Relaxed point defects in HgCdTe2 (R3m)

Each is one defect in a periodic cell, named by the atoms that it adds and removes. Nearby atoms may have rearranged, and its site needn't be the most stable one. Unless it was free, the lattice is the bulk crystal's, which may come from another functional.

One Hg vacancy (Cd24Hg23Te48, charge -2), relaxed in r2SCAN:
95
Lattice="13.9349 8.0453 0 13.9349 -8.0453 0 -4.6449 5.3635 -15.1443" pbc="T T T"
Te 9.295 -2.683 -12.552
Te 2.324 1.338 -12.303
Te 6.991 1.312 -12.331
Te 11.594 1.32 -12.324
Te 16.257 1.341 -12.306
Te -0.025 5.356 -12.324
Te 4.65 5.361 -12.302
Te 9.294 5.364 -12.307
Te 13.94 5.365 -12.3
Te 18.617 5.352 -12.33
Te 6.978 9.42 -12.334
Te 11.603 9.416 -12.331
Cd 9.294 -0.146 -11.405
Cd 4.665 -0.015 -11.403
Cd 13.92 -0.01 -11.401
Cd 2.296 4.038 -11.395
Cd 6.975 3.98 -11.407
Cd 11.617 3.99 -11.398
Cd 16.296 4.043 -11.398
Cd -2.443 4.094 -11.402
Cd 21.036 4.096 -11.399
Cd 4.681 8.066 -11.409
Cd 9.29 8.069 -11.406
Cd 13.902 8.068 -11.393
Te 11.613 -4.028 -8.537
Te 4.633 -0.009 -8.537
Te 9.284 -0.011 -8.539
Te 13.928 -0.001 -8.533
Te 18.576 -0.002 -8.543
Te 2.308 4.014 -8.533
Te 6.959 4.012 -8.54
Te 11.609 4.022 -8.535
Te 16.255 4.026 -8.535
Te 20.908 4.017 -8.533
Te 9.29 8.041 -8.54
Te 13.928 8.044 -8.535
Hg 11.602 -1.353 -7.575
Hg 6.959 -1.346 -7.575
Hg 16.253 -1.345 -7.584
Hg 4.629 2.672 -7.574
Hg 9.286 2.666 -7.586
Hg 13.935 2.683 -7.572
Hg 18.582 2.684 -7.581
Hg 23.23 2.678 -7.564
Hg 6.968 6.698 -7.591
Hg -0.019 2.675 -7.529
Hg 11.608 6.701 -7.544
Hg 16.242 6.708 -7.535
Te 13.936 -5.394 -4.696
Te 11.617 -1.35 -4.719
Te 6.958 -1.346 -4.719
Te 16.252 -1.35 -4.727
Te 20.906 -1.342 -4.735
Te 4.638 2.674 -4.717
Te 9.296 2.682 -4.73
Te 13.934 2.693 -4.717
Te 18.574 2.682 -4.724
Te 23.239 2.668 -4.708
Te 11.627 6.71 -4.707
Te 16.235 6.713 -4.7
Cd 9.285 -2.688 -3.78
Cd 13.936 -2.714 -3.763
Cd 18.585 -2.684 -3.782
Cd 6.972 1.344 -3.78
Cd 11.619 1.334 -3.779
Cd 16.251 1.334 -3.78
Cd 20.901 1.343 -3.78
Cd 9.306 5.371 -3.774
Cd 18.554 5.373 -3.762
Cd 13.929 5.345 -3.651
Cd 2.345 1.348 -3.648
Cd 25.534 1.338 -3.642
Te 9.301 -2.706 -0.937
Te 13.926 -2.725 -0.93
Te 18.554 -2.698 -0.943
Te 2.06 1.188 -0.868
Te 25.837 1.163 -0.859
Te 6.945 1.327 -0.94
Te 20.929 1.327 -0.939
Te 11.616 1.37 -0.94
Te 16.246 1.356 -0.94
Te 9.307 5.376 -0.941
Te 18.534 5.375 -0.929
Te 13.925 5.684 -0.872
Hg 11.581 -4.23 -0.1
Hg 16.267 -4.208 -0.086
Hg 4.497 0.098 -0.087
Hg 23.386 0.1 -0.097
Hg 11.773 4.113 -0.101
Hg 16.064 4.091 -0.095
Hg 9.294 -0.007 -0.025
Hg 13.924 -0.049 -0.036
Hg 18.577 0.001 -0.021
Hg 6.986 4.036 -0.033
Hg 20.853 4.035 -0.032

One Cd vacancy (Cd23Hg24Te48, charge -2), relaxed in r2SCAN:
95
Lattice="13.9349 8.0453 0 13.9349 -8.0453 0 -4.6449 5.3635 -15.1443" pbc="T T T"
Te 9.286 -2.686 -12.28
Te 2.337 1.34 -12.304
Te 6.96 1.345 -12.309
Te 11.604 1.337 -12.282
Te 16.251 1.334 -12.283
Te 4.641 5.345 -12.308
Te 0.004 5.35 -12.292
Te 9.275 5.354 -12.293
Te 13.929 5.362 -12.289
Te 18.576 5.367 -12.294
Te 6.96 9.381 -12.284
Te 11.613 9.384 -12.283
Cd 4.652 0.007 -11.341
Cd 9.276 0.002 -11.314
Cd 13.931 -0.013 -11.332
Cd -2.317 4.024 -11.3
Cd 2.331 4.013 -11.338
Cd 6.955 4.014 -11.339
Cd 11.603 4.026 -11.335
Cd 16.259 4.027 -11.336
Cd 20.891 4.024 -11.309
Cd 4.641 8.025 -11.346
Cd 9.288 8.035 -11.337
Cd 13.948 8.048 -11.344
Te 11.549 -4 -8.466
Te 9.27 -0.064 -8.479
Te 4.666 -0.023 -8.499
Te 13.892 -0.029 -8.487
Te 18.573 0 -8.503
Te 2.298 4.008 -8.5
Te 6.967 4 -8.502
Te 11.588 4.003 -8.493
Te 16.261 4.013 -8.494
Te 20.941 4.046 -8.472
Te 9.28 8.065 -8.491
Te 13.926 8.058 -8.501
Hg 16.242 -1.339 -7.561
Hg 4.627 2.663 -7.565
Hg 13.933 2.661 -7.561
Hg 6.97 6.688 -7.563
Hg 11.597 6.697 -7.56
Hg 16.257 6.716 -7.562
Hg 9.276 2.596 -7.53
Hg -0.076 2.721 -7.529
Hg 18.638 2.71 -7.537
Hg 6.93 -1.336 -7.311
Hg 11.61 -1.334 -7.308
Hg 23.208 2.645 -7.315
Te 13.896 -5.342 -4.689
Te 16.241 -1.348 -4.711
Te 20.907 -1.328 -4.711
Te 9.287 2.636 -4.691
Te 4.652 2.665 -4.713
Te 13.923 2.668 -4.709
Te 18.609 2.698 -4.695
Te 11.608 6.716 -4.709
Te 16.276 6.701 -4.711
Te 7.214 -1.485 -4.567
Te 11.371 -1.479 -4.561
Te 23.219 2.955 -4.569
Cd 18.583 -2.685 -3.788
Cd 13.828 -2.592 -3.836
Cd 6.946 1.202 -3.84
Cd 11.635 1.204 -3.838
Cd 2.294 1.359 -3.8
Cd 16.28 1.352 -3.801
Cd 21.025 1.393 -3.834
Cd 25.418 1.391 -3.837
Cd 9.29 5.33 -3.801
Cd 13.941 5.365 -3.786
Cd 18.694 5.445 -3.838
Te 9.287 -2.683 -1.3
Te 13.883 -2.708 -0.959
Te 7.007 1.306 -0.96
Te 11.566 1.304 -0.96
Te 20.902 1.391 -0.958
Te 25.54 1.392 -0.962
Te 18.624 5.337 -0.96
Te 18.573 -2.686 -0.935
Te 2.326 1.332 -0.942
Te 16.241 1.332 -0.943
Te 9.282 5.372 -0.941
Te 13.927 5.358 -0.935
Hg 13.898 -8.019 0.001
Hg 16.211 -4.01 -0.007
Hg 7.159 -3.912 -0.018
Hg 11.423 -3.91 -0.014
Hg 9.289 -0.219 -0.019
Hg 4.682 -0.024 -0.026
Hg 13.893 -0.026 -0.032
Hg 18.61 0.026 -0.021
Hg 23.227 0.048 -0.03
Hg 6.97 3.976 -0.014
Hg 11.599 3.974 -0.011
Hg 16.295 4.039 -0.01
